Relaxed structures from a DFT study of atomic Cl adsorbed on Rh(111) precovered with 15.9 Si per nm²

They can include metastable forms and reference structures, such as a clean host or a free molecule. Learned potentials proposed many of the starting structures, and made any amorphous part.

A slab (ClRh64Si16), relaxed in rev-vdW-DF2 with the first 32 atoms held:
81
Lattice="10.7803 0 0 -5.3901 9.336 0 0 0 25" pbc="T T F"
Rh 0 1.556 6
Rh 2.695 1.556 6
Rh 5.39 1.556 6
Rh 8.085 1.556 6
Rh -1.347 3.89 6
Rh 1.347 3.89 6
Rh 4.043 3.89 6
Rh 6.738 3.89 6
Rh -2.695 6.224 6
Rh 0 6.224 6
Rh 2.695 6.224 6
Rh 5.39 6.224 6
Rh -4.043 8.558 6
Rh -1.348 8.558 6
Rh 1.348 8.558 6
Rh 4.043 8.558 6
Rh 1.347 0.778 8.2
Rh 4.043 0.778 8.2
Rh 6.738 0.778 8.2
Rh 9.433 0.778 8.2
Rh 0 3.112 8.2
Rh 2.695 3.112 8.2
Rh 5.39 3.112 8.2
Rh 8.085 3.112 8.2
Rh -1.347 5.446 8.2
Rh 1.347 5.446 8.2
Rh 4.043 5.446 8.2
Rh 6.738 5.446 8.2
Rh -2.695 7.78 8.2
Rh 0 7.78 8.2
Rh 2.695 7.78 8.2
Rh 5.39 7.78 8.2
Rh 5.388 0.005 10.364
Rh 8.079 0.002 10.364
Rh 10.774 0.003 10.361
Rh 1.346 2.339 10.36
Rh 4.036 2.348 10.38
Rh 6.728 2.338 10.365
Rh 9.428 2.338 10.365
Rh -0.002 4.674 10.364
Rh 2.692 4.673 10.388
Rh 5.374 4.669 10.38
Rh 8.079 4.668 10.364
Rh -1.358 7.007 10.358
Rh 1.348 6.999 10.379
Rh 4.031 6.999 10.374
Rh 6.731 7.004 10.36
Rh -2.701 9.333 10.355
Rh 2.695 1.54 12.604
Rh -0.003 1.552 12.64
Rh 5.391 1.56 12.642
Rh 8.087 1.558 12.637
Rh -1.353 3.892 12.648
Rh 1.325 3.877 12.643
Rh 6.737 3.889 12.634
Rh -2.697 6.225 12.638
Rh -0.012 6.235 12.616
Rh 5.402 6.235 12.624
Rh -4.039 8.557 12.638
Rh -1.346 8.562 12.632
Rh 1.346 8.564 12.642
Rh 4.044 8.567 12.621
Rh 4.029 3.896 12.794
Rh 2.695 6.226 12.759
Si 2.532 4.627 14.534
Si 0.011 0.005 14.586
Si 5.394 0.007 14.58
Si 8.097 0.022 14.579
Si 1.346 2.233 14.558
Si 4.045 2.235 14.583
Si -1.338 2.331 14.593
Si 6.764 2.324 14.582
Si -0.084 4.713 14.571
Si 5.499 4.698 14.574
Si 8.085 4.666 14.584
Si -4.022 7.014 14.583
Si -1.364 7.017 14.568
Si 1.277 7.062 14.585
Si 4.119 7.104 14.564
Si -2.691 9.31 14.573
Cl 2.823 4.717 16.628
